Relaxed point defects in AlLi5O4 (Pmmn)

Each is one defect in a periodic cell, named by the atoms that it adds and removes. Nearby atoms may have rearranged, and its site needn't be the most stable one. Unless it was free, the lattice is the bulk crystal's, which may come from another functional.

F in place of one O atom (Al12FLi60O47, atomic moments summing to 0.4 μB), loosely relaxed in r2SCAN:
120
Lattice="-6.3866 6.2723 -4.5942 6.3866 6.2723 -4.5942 0 -6.2723 -9.1884" pbc="T T T"
Li -0.38 6.194 -17.204
O -1.637 3.218 -15.755
Li 2.855 3.072 -14.957
Li -3.591 3.189 -15.003
Li 0.35 6.349 -14.976
Li 0.367 3.09 -14.941
Li -1.51 1.569 -14.773
Al -1.595 4.701 -14.806
Li 4.738 1.566 -14.723
O -0.104 4.696 -13.858
O -3.081 4.71 -13.845
O 0.136 1.568 -13.735
O 3.065 1.567 -13.724
O 0.12 7.836 -13.724
F -2.761 1.566 -13.299
Al -4.841 1.564 -12.864
Li 1.592 4.695 -12.828
Al 1.599 1.569 -12.748
Li 3.528 -0.061 -12.62
Li -0.357 -0.042 -12.614
Li -0.353 3.175 -12.615
Li 3.526 3.189 -12.615
Li -0.33 6.198 -12.615
Li -0.338 9.47 -12.624
Li -2.861 -0.182 -12.53
Li -2.859 3.309 -12.527
O -4.75 0.106 -11.846
O 1.598 0.086 -11.801
O -4.749 3.019 -11.844
O 1.594 3.049 -11.799
O 1.587 6.353 -11.801
O -1.613 -3.055 -11.171
O 4.782 -0.091 -11.155
O 4.775 3.216 -11.156
O -1.6 6.189 -11.165
O -1.581 -0.1 -11.139
O -1.577 3.229 -11.137
Li -3.519 0.087 -10.351
Li 0.333 0.052 -10.355
Li 2.864 0.082 -10.358
Li -3.519 3.037 -10.352
Li 0.333 3.077 -10.354
Li 2.859 3.065 -10.356
Li -3.541 6.334 -10.364
Li 0.326 6.347 -10.352
Li 2.851 6.334 -10.358
Li 0.319 9.343 -10.36
Li 0.322 -3.261 -10.334
Al -1.596 -1.585 -10.204
Al -1.595 4.713 -10.204
Al 4.781 4.701 -10.218
Li -1.583 1.564 -10.127
Li 4.793 1.567 -10.132
Li -1.609 7.844 -10.139
O -3.091 -1.575 -9.254
O -3.092 4.702 -9.261
O 3.296 4.708 -9.256
O -0.127 10.975 -9.261
O -0.114 -1.582 -9.246
O -0.114 4.718 -9.24
O -3.299 1.564 -9.105
O 0.111 1.567 -9.118
O 3.084 1.57 -9.11
O 0.093 7.845 -9.11
O 3.064 7.839 -9.123
O -0.093 -4.709 -9.005
Li 1.577 -1.581 -8.259
Li -4.803 4.693 -8.267
Al -4.791 1.566 -8.151
Al 1.593 1.569 -8.155
Li 1.59 4.709 -8.24
Al 1.582 7.846 -8.155
Li -0.376 -3.068 -8.008
Li -2.864 -0.077 -8.015
Li -0.34 -0.068 -8.02
Li 3.524 -0.054 -8.017
Li -2.863 3.205 -8.019
Li -0.335 3.203 -8.02
Li 3.52 3.208 -8.022
Li -2.878 6.216 -8.041
Li -0.348 6.211 -8.007
Li 3.519 6.211 -8.027
Li -0.354 9.48 -8.017
O -4.823 6.343 -7.254
O 1.59 0.078 -7.216
O -4.797 3.052 -7.209
O 1.587 3.054 -7.21
O 1.585 6.362 -7.21
O 1.587 9.337 -7.219
O -1.603 -0.087 -6.571
O -1.601 3.221 -6.576
O 4.785 3.219 -6.581
O -1.643 6.194 -6.57
O 4.776 6.19 -6.585
Li 0.346 -3.213 -5.786
Li 0.323 0.066 -5.768
Li -3.534 3.057 -5.767
Li 0.323 3.065 -5.766
Li 2.849 3.073 -5.77
Li -3.595 6.222 -5.817
Li 2.857 6.343 -5.773
Li 0.363 6.322 -5.75
Al -1.602 4.704 -5.632
Al 4.782 4.707 -5.639
Li -1.605 1.565 -5.542
O -0.113 -1.578 -4.678
O -3.088 4.694 -4.67
O -0.121 4.72 -4.672
O 3.296 4.71 -4.676
O 0.088 1.57 -4.536
O 3.069 1.57 -4.535
Li -4.815 4.713 -3.68
Li 1.584 4.722 -3.668
Al 1.576 1.571 -3.58
Li -0.337 -0.079 -3.429
Li -2.869 3.189 -3.43
Li -0.339 3.22 -3.422
Li 3.511 3.202 -3.449
O 1.565 3.074 -2.662
Li 0.314 0.118 -1.152
